Relaxed structures: In0.25Ga0.75As0.75Sb0.25/In0.125Al0.625Ga0.25As0.5Sb0.5 on InP(001)

Each layer is strained to the substrate's lattice, and an alloy is one quasirandom cell.

A superlattice of the two layers (Al15As27Ga26In7Sb21), relaxed in r2SCAN:
96
Lattice="8.3226 0 0 0 8.3226 0 0 0 35.6421" pbc="T T T"
Ga 4.242 8.281 0.673
Ga 8.222 0.042 0.752
Ga 8.297 4.121 0.789
Ga 4.154 4.18 0.803
As 2.076 4.162 2.172
As 6.218 4.178 2.153
Sb 2.122 8.311 2.174
As 6.18 8.294 2.169
Ga 6.136 2.103 3.496
Ga 2.176 2.173 3.609
Ga 6.164 6.205 3.571
Ga 2.15 6.139 3.655
Sb 8.283 2.045 4.987
As 4.19 2.195 4.997
As 4.184 6.103 5.056
Sb 8.288 6.286 5.107
In 4.23 0.016 6.461
Ga 8.206 0.057 6.637
Ga 4.186 4.111 6.564
In 8.321 4.112 6.776
Sb 2.012 0.082 8.108
As 6.272 0.104 8.112
As 2.229 4.062 8.128
As 6.103 4.065 8.114
Ga 6.217 2.105 9.574
In 6.226 6.231 9.566
Ga 2.106 2.156 9.671
In 2.096 6.155 9.689
As 4.195 2.094 11.015
As 8.289 2.14 11.007
As 4.204 6.235 11.19
As 8.279 6.206 11.183
Ga 4.245 0.048 12.403
Ga 8.221 0.049 12.411
Ga 4.186 4.124 12.465
Ga 8.292 4.132 12.528
As 2.118 4.145 13.849
Sb 2.092 0.032 13.853
As 6.21 0.038 13.866
As 6.201 4.137 13.88
Ga 6.146 6.239 15.21
Ga 6.161 2.098 15.277
Ga 2.166 2.181 15.322
Ga 2.179 6.16 15.283
As 4.169 2.118 16.74
As 4.185 6.243 16.718
Sb 8.301 6.211 16.711
Sb 8.319 2.131 16.783
Ga 4.178 0.024 18.086
Al 4.127 4.182 18.134
Ga 8.312 8.308 18.234
Al 0.051 4.201 18.38
As 2.156 4.246 19.619
Sb 2.121 8.259 19.698
Sb 6.214 0.032 19.78
Sb 6.174 4.157 19.812
Al 2.147 6.104 21.199
In 2.076 2.214 21.275
Al 6.301 2.098 21.434
Al 6.187 6.257 21.361
As 8.294 2.234 22.833
Sb 0.052 6.125 22.784
Sb 4.214 2.102 23.024
Sb 4.111 6.208 22.96
In 0.09 0.102 24.319
Al 0.004 4.073 24.45
Ga 4.048 8.307 24.515
Al 4.171 4.167 24.623
As 2.04 4.131 25.899
As 6.298 4.125 25.91
As 2.105 0.027 25.98
Sb 6.202 0.008 25.985
Al 1.997 6.226 27.257
Ga 2.087 2.095 27.35
Al 6.363 6.099 27.358
Al 6.245 2.2 27.45
As 0.045 6.202 28.747
As 0.039 2.11 28.757
As 4.132 2.147 28.784
Sb 4.153 6.196 28.794
Ga 8.318 8.317 30.069
Ga 4.186 0.118 30.179
Al 0.118 4.159 30.165
Al 4.041 4.052 30.335
Sb 6.294 0.05 31.737
Sb 6.301 4.097 31.709
As 2.02 4.178 31.716
Sb 2.05 8.276 31.657
Al 2.054 6.136 33.181
Al 6.255 6.21 33.232
In 1.931 2.129 33.359
Al 6.398 2.104 33.407
Sb 4.147 6.19 34.77
Sb 8.321 6.228 34.84
Sb 4.237 2.108 34.879
As 8.23 2.093 35.023
